Relaxed crystal structures

NiRhF6 (R-3), relaxed in r2SCAN:
{"group": "R-3", "cell": {"a": 4.916, "c": 13.474}, "sites": [["Ni", "3a", 0, 0, 0], ["Rh", "3b", 0, 0, 0.5], ["F", "18f", -0.0178, 0.3089, 0.4164]]}

KRhF7 (C2/m), relaxed in r2SCAN:
{"group": "C2/m", "cell": {"a": 6.772, "b": 7.853, "c": 5.158, "beta": 100.68}, "sites": [["K", "2d", 0, 0.5, 0.5], ["Rh", "2a", 0, 0, 0], ["F", "2b", 0, 0.5, 0], ["F", "4i", -0.1851, 0, 0.2274], ["F", "8j", 0.1464, 0.1666, 0.2079]]}

CsRhF7 (C2/m), relaxed in r2SCAN:
{"group": "C2/m", "cell": {"a": 7.043, "b": 7.936, "c": 5.852, "beta": 99.48}, "sites": [["Cs", "2d", 0, 0.5, 0.5], ["Rh", "2a", 0, 0, 0], ["F", "2b", 0, 0.5, 0], ["F", "4i", -0.1922, 0, 0.1861], ["F", "8j", 0.1302, 0.1654, 0.1892]]}

Cs2Rh2F13 (P-1), relaxed in r2SCAN:
{"group": "P-1", "cell": {"a": 5.106, "b": 7.645, "c": 7.614, "alpha": 91.27, "beta": 96.56, "gamma": 101.39}, "sites": [["Cs", "2i", 0.0076, 0.271, 0.2724], ["Rh", "2i", 0.4999, 0.2467, 0.7582], ["F", "1a", 0, 0, 0], ["F", "2i", 0.4057, 0.1764, 0.9807], ["F", "2i", 0.6013, 0.3248, 0.5379], ["F", "2i", 0.4058, 0.464, 0.7966], ["F", "2i", 0.5887, 0.0306, 0.7134], ["F", "2i", 0.8496, 0.3444, 0.8655], ["F", "2i", 0.1494, 0.1522, 0.6498]]}

Rh2F13 (P-1), relaxed in r2SCAN:
{"group": "P-1", "cell": {"a": 4.969, "b": 4.888, "c": 8.95, "alpha": 83.97, "beta": 82.79, "gamma": 96.21}, "sites": [["Rh", "2i", 0.29, 0.4134, 0.2691], ["F", "1a", 0, 0, 0], ["F", "2i", 0.6238, 0.6243, 0.2334], ["F", "2i", 0.9555, 0.2037, 0.3051], ["F", "2i", 0.3789, 0.2467, 0.4458], ["F", "2i", 0.2015, 0.5799, 0.0912], ["F", "2i", 0.4328, 0.1461, 0.1665], ["F", "2i", 0.1478, 0.6821, 0.3714]]}

Na2Rh2F13 (P1), relaxed in r2SCAN:
{"group": "P1", "cell": {"a": 5.617, "b": 5.669, "c": 7.974, "alpha": 85.74, "beta": 81.31, "gamma": 88.11}, "sites": [["Na", "1a", 0, 0, 0], ["Na", "1a", 0.4045, 0.4424, 0.5857], ["Rh", "1a", 0.5091, 0.4968, 0.0635], ["Rh", "1a", 0.9096, 0.958, 0.5258], ["F", "1a", 0.0222, 0.9451, 0.2955], ["F", "1a", 0.0683, 0.2407, 0.5192], ["F", "1a", 0.1415, 0.2966, 0.8133], ["F", "1a", 0.184, 0.7912, 0.5823], ["F", "1a", 0.2258, 0.3325, 0.0667], ["F", "1a", 0.353, 0.7777, 0.0079], ["F", "1a", 0.4232, 0.5444, 0.2933], ["F", "1a", 0.5952, 0.4522, 0.8335], ["F", "1a", 0.6315, 0.1253, 0.4777], ["F", "1a", 0.6646, 0.2142, 0.113], ["F", "1a", 0.7512, 0.6764, 0.527], ["F", "1a", 0.7928, 0.6578, 0.0667], ["F", "1a", 0.7986, 0.9704, 0.7566]]}

Rh2F13 (P-1), relaxed in r2SCAN:
{"group": "P-1", "cell": {"a": 4.928, "b": 5.435, "c": 9.244, "alpha": 92.36, "beta": 79.94, "gamma": 118.24}, "sites": [["Rh", "2i", 0.2788, 0.4007, 0.2726], ["F", "1a", 0, 0, 0], ["F", "2i", 0.7048, 0.6106, 0.2434], ["F", "2i", 0.853, 0.1869, 0.3024], ["F", "2i", 0.2884, 0.2405, 0.4407], ["F", "2i", 0.2697, 0.56, 0.1045], ["F", "2i", 0.3186, 0.1229, 0.1659], ["F", "2i", 0.2394, 0.6766, 0.3794]]}
